Relaxed structures: Ca4N2ClI

In Ca4N2ClI, every N atom was replaced by P or As. Each began in the structure of Ca4N2ClI, and the atoms and the lattice relaxed within its symmetry.

Ca4N2ClI (R-3m), relaxed in PBEsol+D3(BJ) (Quantum ESPRESSO):
{"group": "R-3m", "cell": {"a": 3.647, "c": 40.455}, "sites": [["Ca", "6c", 0, 0, 0.1179], ["Ca", "6c", 0, 0, 0.3921], ["Cl", "3b", 0, 0, 0.5], ["I", "3a", 0, 0, 0], ["N", "6c", 0, 0, 0.245]]}

Ca4N2ClI (R-3m), relaxed in r2SCAN+D3(BJ)-ATM (our DFT code):
{"group": "R-3m", "cell": {"a": 3.715, "c": 41.218}, "sites": [["Ca", "6c", 0, 0, 0.1176], ["Ca", "6c", 0, 0, 0.3925], ["Cl", "3b", 0, 0, 0.5], ["I", "3a", 0, 0, 0], ["N", "6c", 0, 0, 0.2449]]}

Ca4N2ClI (R-3m), relaxed in mBEEF (VASP):
{"group": "R-3m", "cell": {"a": 3.771, "c": 41.91}, "sites": [["Ca", "6c", 0, 0, 0.1169], ["Ca", "6c", 0, 0, 0.3921], ["Cl", "3b", 0, 0, 0.5], ["I", "3a", 0, 0, 0], ["N", "6c", 0, 0, 0.2454]]}

Ca4N2ClI (R-3m), relaxed in r2SCANh+SOC (our DFT code):
{"group": "R-3m", "cell": {"a": 3.728, "c": 41.47}, "sites": [["Ca", "6c", 0, 0, 0.1174], ["Ca", "6c", 0, 0, 0.3927], ["Cl", "3b", 0, 0, 0.5], ["I", "3a", 0, 0, 0], ["N", "6c", 0, 0, 0.2449]]}

Ca4P2ClI (R-3m), relaxed in r2SCAN+D3(BJ)-ATM (our DFT code):
{"group": "R-3m", "cell": {"a": 4.221, "c": 42.075}, "sites": [["Ca", "6c", 0, 0, 0.1221], ["Ca", "6c", 0, 0, 0.3879], ["Cl", "3b", 0, 0, 0.5], ["I", "3a", 0, 0, 0], ["P", "6c", 0, 0, 0.245]]}

Ca4P2ClI (R-3m), relaxed in mBEEF (VASP):
{"group": "R-3m", "cell": {"a": 4.286, "c": 42.84}, "sites": [["Ca", "6c", 0, 0, 0.1215], ["Ca", "6c", 0, 0, 0.3882], ["Cl", "3b", 0, 0, 0.5], ["I", "3a", 0, 0, 0], ["P", "6c", 0, 0, 0.2451]]}

Ca4P2ClI (R-3m), relaxed in r2SCANh+SOC (our DFT code):
{"group": "R-3m", "cell": {"a": 4.245, "c": 42.438}, "sites": [["Ca", "6c", 0, 0, 0.1217], ["Ca", "6c", 0, 0, 0.3881], ["Cl", "3b", 0, 0, 0.5], ["I", "3a", 0, 0, 0], ["P", "6c", 0, 0, 0.2451]]}

Ca4As2ClI (R-3m), relaxed in r2SCAN (our DFT code):
{"group": "R-3m", "cell": {"a": 4.328, "c": 42.599}, "sites": [["As", "6c", 0, 0, 0.2451], ["Ca", "6c", 0, 0, 0.1225], ["Ca", "6c", 0, 0, 0.3873], ["Cl", "3b", 0, 0, 0.5], ["I", "3a", 0, 0, 0]]}

Ca4As2ClI (R-3m), relaxed in PBEsol+D3(BJ) (Quantum ESPRESSO):
{"group": "R-3m", "cell": {"a": 4.219, "c": 40.886}, "sites": [["As", "6c", 0, 0, 0.2449], ["Ca", "6c", 0, 0, 0.124], ["Ca", "6c", 0, 0, 0.3864], ["Cl", "3b", 0, 0, 0.5], ["I", "3a", 0, 0, 0]]}

Ca4As2ClI (R-3m), relaxed in r2SCAN+D3(BJ)-ATM (our DFT code):
{"group": "R-3m", "cell": {"a": 4.305, "c": 42.199}, "sites": [["As", "6c", 0, 0, 0.245], ["Ca", "6c", 0, 0, 0.1229], ["Ca", "6c", 0, 0, 0.3871], ["Cl", "3b", 0, 0, 0.5], ["I", "3a", 0, 0, 0]]}

Ca4As2ClI (R-3m), relaxed in mBEEF (VASP):
{"group": "R-3m", "cell": {"a": 4.373, "c": 43.15}, "sites": [["As", "6c", 0, 0, 0.2455], ["Ca", "6c", 0, 0, 0.1218], ["Ca", "6c", 0, 0, 0.3872], ["Cl", "3b", 0, 0, 0.5], ["I", "3a", 0, 0, 0]]}

Ca4As2ClI (R-3m), relaxed in r2SCANh+SOC (our DFT code):
{"group": "R-3m", "cell": {"a": 4.331, "c": 42.593}, "sites": [["As", "6c", 0, 0, 0.2451], ["Ca", "6c", 0, 0, 0.1225], ["Ca", "6c", 0, 0, 0.3874], ["Cl", "3b", 0, 0, 0.5], ["I", "3a", 0, 0, 0]]}

Ca4As2ClI (R-3m), relaxed in LDA (CP2K):
{"group": "R-3m", "cell": {"a": 4.238, "c": 41.494}, "sites": [["As", "6c", 0, 0, 0.2451], ["Ca", "6c", 0, 0, 0.1232], ["Ca", "6c", 0, 0, 0.3868], ["Cl", "3b", 0, 0, 0.5], ["I", "3a", 0, 0, 0]]}
